Relaxed crystal structures

ZnBe3Te4 (I-42m), relaxed in HSE06+D3:
{"group": "I-42m", "cell": {"a": 5.668, "c": 11.303}, "sites": [["Be", "2a", 0, 0, 0], ["Be", "4d", 0, 0.5, 0.25], ["Zn", "2b", 0, 0, 0.5], ["Te", "8i", 0.2644, 0.2644, 0.3694]]}

Be2AuAlTe4 (I-42m), relaxed in HSE06+D3:
{"group": "I-42m", "cell": {"a": 5.805, "c": 11.758}, "sites": [["Au", "2a", 0, 0, 0], ["Be", "4d", 0, 0.5, 0.25], ["Al", "2b", 0, 0, 0.5], ["Te", "8i", 0.2431, 0.2431, 0.3609]]}

LaAg2AlTe4 (I-42m), relaxed in r2SCAN:
{"group": "I-42m", "cell": {"a": 7.714, "c": 8.043}, "sites": [["La", "2a", 0, 0, 0], ["Ag", "4d", 0, 0.5, 0.25], ["Al", "2b", 0, 0, 0.5], ["Te", "8i", 0.1989, 0.1989, 0.3209]]}

CuBe2GaTe4 (Pc), relaxed in HSE06+D3:
{"group": "Pn", "cell": {"a": 8.083, "b": 6.983, "c": 6.678, "beta": 90.08}, "sites": [["Be", "2a", 0, 0.8329, 0], ["Ga", "2a", 0.4979, 0.8377, 0.0012], ["Be", "2a", 0.2491, 0.3251, -0.0005], ["Cu", "2a", 0.7503, 0.3366, 0.0047], ["Te", "2a", 0.9914, 0.8173, 0.3607], ["Te", "2a", 0.5072, 0.8411, 0.3907], ["Te", "2a", 0.2622, 0.3255, 0.3608], ["Te", "2a", 0.7357, 0.3483, 0.3834]]}
